Relaxed structures: P63/m Si3N4(0001) on R-3m GeSb2Te4(0001)

1 cell of Si3N4(0001) on 3 of GeSb2Te4(0001), with [2-1-10] along [10-10]; the film is strained by −2.9% and −2.9% in the plane and +1.5% along its normal. The learned potential PET-MAD placed the film on the substrate, for up to three pairs of terminations. DFT then relaxed up to 6 Å on each side of the interface, with the rest of the substrate held and the rest of the film rigid, and the same atoms of each slab alone.

The interface (6 Ge, 52 N, 12 Sb, 39 Si and 24 Te atoms), relaxed in r2SCAN+rVV10:
133
Lattice="0 7.3783 0 -6.3898 -3.6891 0 0 0 60.48" pbc="T T F"
Te -6.388 -1.229 7.774
Te -2.128 -1.229 7.774
Te -4.258 2.46 7.774
Sb -6.384 1.232 9.473
Sb -2.124 1.232 9.473
Sb -4.254 4.921 9.473
Te -6.388 -3.687 11.484
Te -4.258 0.002 11.484
Te -2.129 3.691 11.484
Ge -2.13 -1.23 13.14
Ge -4.26 2.459 13.14
Ge 0 2.459 13.14
Te -4.26 -2.459 14.829
Te -2.13 1.23 14.829
Te 0 4.919 14.829
Sb -4.26 0 16.838
Sb 0 0 16.838
Sb -2.13 3.689 16.838
Te -2.13 -1.23 18.537
Te -4.26 2.459 18.537
Te 0 2.459 18.537
Te -4.26 -2.459 21.493
Te -2.13 1.23 21.493
Te 0 4.919 21.493
Sb -4.26 0 23.193
Sb 0 0 23.193
Sb -2.13 3.689 23.193
Te -2.13 -1.23 25.201
Te -4.26 2.459 25.201
Te 0 2.459 25.201
Ge -4.26 -2.459 26.89
Ge -2.13 1.23 26.89
Ge 0 4.919 26.89
Te -4.258 0.013 28.571
Te -6.38 3.68 28.572
Te -2.143 3.685 28.573
Sb -4.262 2.458 30.056
Sb -0.012 2.455 31.193
Sb -2.14 -1.229 31.271
Te -2.353 1.277 32.685
Te -6.249 1.384 32.671
Te -4.207 4.708 32.673
N -0.001 2.459 34.62
N -3.983 0.149 34.679
N -2.4 3.849 34.679
N -0.006 7.064 34.679
Si -4.692 -1.323 34.837
Si -0.929 1.033 34.838
Si -0.771 3.975 34.837
N -4.278 -2.212 36.225
Si -3.604 0.898 36.156
N -1.906 1.12 36.226
N -4.26 2.457 36.182
Si -5.939 2.67 36.155
Si -3.238 3.805 36.155
N -0.207 4.778 36.225
Si -4.707 -1.441 37.703
N -4.01 0.109 37.667
Si -1.023 1.105 37.703
N 0 2.458 37.685
N -2.351 3.848 37.667
Si -0.66 4.02 37.703
N -0.029 7.105 37.667
Si -3.62 0.891 39.15
Si -5.937 2.687 39.149
Si -3.223 3.795 39.149
N -4.239 -2.216 39.16
N -1.928 1.088 39.16
N -4.26 2.458 39.157
N -0.223 4.813 39.16
Si -4.712 -1.466 40.628
N -4.037 0.097 40.629
Si -1.041 1.123 40.628
N 0 2.458 40.628
N -2.328 3.831 40.629
Si -0.637 4.027 40.628
N -0.026 7.134 40.628
N -4.23 -2.216 42.102
Si -3.624 0.888 42.102
N -1.933 1.082 42.102
N -4.261 2.457 42.103
Si -5.938 2.692 42.102
Si -3.22 3.793 42.102
N -0.227 4.82 42.101
Si -4.712 -1.466 43.575
N -4.037 0.097 43.576
Si -1.041 1.123 43.575
N 0 2.458 43.575
N -2.328 3.831 43.576
Si -0.637 4.027 43.575
N -0.026 7.134 43.575
N -4.23 -2.216 45.049
Si -3.624 0.888 45.049
N -1.933 1.082 45.049
Si -5.938 2.692 45.049
Si -3.22 3.793 45.049
N -0.227 4.82 45.048
N -4.261 2.457 45.05
Si -4.712 -1.466 46.523
N -4.037 0.097 46.523
Si -1.041 1.123 46.522
N 0 2.458 46.523
N -2.328 3.831 46.523
Si -0.637 4.027 46.522
N -0.026 7.134 46.522
N -4.249 -2.22 47.984
Si -3.618 0.892 48.001
N -1.928 1.098 47.984
N -4.261 2.458 48.001
Si -5.939 2.685 48.001
Si -3.226 3.798 48.001
N -0.216 4.809 47.983
Si -4.702 -1.428 49.427
Si -1.017 1.095 49.428
N -0.001 2.458 49.439
Si -0.675 4.019 49.425
N -3.955 0.096 49.492
N -2.37 3.903 49.493
N -0.068 7.065 49.493
N -4.389 -2.24 50.921
N -1.878 1.23 50.921
N -0.13 4.698 50.919
Si -3.574 0.911 51.023
N -4.261 2.458 50.956
Si -5.944 2.635 51.021
Si -3.267 3.829 51.021
Si -4.728 -1.204 52.206
Si -0.805 1.006 52.201
Si -0.857 3.883 52.202
N -3.913 0.142 52.475
N -2.43 3.926 52.473
N -0.054 7.003 52.472
N -0.001 2.459 52.705

The strained slab of P63/m Si3N4(0001) alone (52 N and 39 Si atoms), relaxed in r2SCAN+rVV10:
91
Lattice="0 7.3783 0 -6.3898 -3.6891 0 0 0 32" pbc="T T F"
N 0 2.457 6.847
N -3.911 0.129 7.096
N -2.418 3.924 7.097
N -0.061 7.008 7.096
Si -4.729 -1.219 7.351
Si -0.819 1.013 7.351
Si -0.841 3.888 7.35
Si -3.572 0.907 8.548
Si -5.946 2.636 8.548
Si -3.262 3.828 8.548
N -4.375 -2.234 8.648
N -1.876 1.214 8.648
N -4.26 2.457 8.599
N -0.14 4.703 8.648
Si -4.704 -1.43 10.141
N -3.964 0.099 10.078
Si -1.014 1.097 10.141
N 0 2.457 10.131
N -2.365 3.892 10.078
Si -0.671 4.016 10.141
N -0.061 7.069 10.078
N -4.248 -2.221 11.588
Si -3.617 0.89 11.569
N -1.927 1.097 11.588
N -4.26 2.457 11.574
Si -5.938 2.684 11.569
Si -3.224 3.796 11.569
N -0.214 4.806 11.588
Si -4.711 -1.466 13.053
N -6.389 -1.232 13.053
N -4.036 0.096 13.053
Si -1.04 1.123 13.052
N -2.327 3.831 13.053
Si -0.636 4.026 13.052
N -0.026 7.133 13.052
N -4.23 -2.217 14.526
Si -3.624 0.888 14.527
N -1.932 1.081 14.526
N -4.26 2.457 14.528
Si -5.937 2.691 14.526
Si -3.219 3.792 14.527
N -0.227 4.819 14.526
Si -4.711 -1.466 16
N -6.389 -1.232 16
N -4.036 0.096 16
Si -1.04 1.123 15.999
N -2.327 3.831 16
Si -0.636 4.026 15.999
N -0.026 7.133 15.999
N -4.23 -2.217 17.474
Si -3.624 0.888 17.474
N -1.932 1.081 17.473
N -4.26 2.457 17.475
Si -5.937 2.691 17.473
Si -3.219 3.792 17.474
N -0.227 4.819 17.473
Si -4.711 -1.466 18.947
N -6.389 -1.232 18.947
N -4.036 0.096 18.947
Si -1.04 1.123 18.947
N -2.327 3.831 18.947
Si -0.636 4.026 18.946
N -0.026 7.133 18.947
N -4.248 -2.221 20.409
Si -3.617 0.891 20.426
N -1.928 1.097 20.408
N -4.26 2.457 20.425
Si -5.938 2.684 20.426
Si -3.226 3.797 20.426
N -0.215 4.808 20.407
Si -0.674 4.018 21.85
Si -4.702 -1.429 21.851
N -3.955 0.096 21.917
Si -1.016 1.095 21.852
N 0 2.457 21.864
N -2.369 3.903 21.917
N -0.067 7.064 21.917
N -4.388 -2.24 23.345
N -1.878 1.229 23.346
N -0.129 4.697 23.343
Si -3.573 0.91 23.447
N -4.26 2.457 23.381
Si -5.943 2.634 23.446
Si -3.267 3.828 23.446
Si -4.727 -1.205 24.63
Si -0.805 1.005 24.625
Si -0.857 3.882 24.626
N -3.912 0.141 24.9
N -2.43 3.925 24.898
N -0.053 7.002 24.897
N -0.001 2.458 25.129
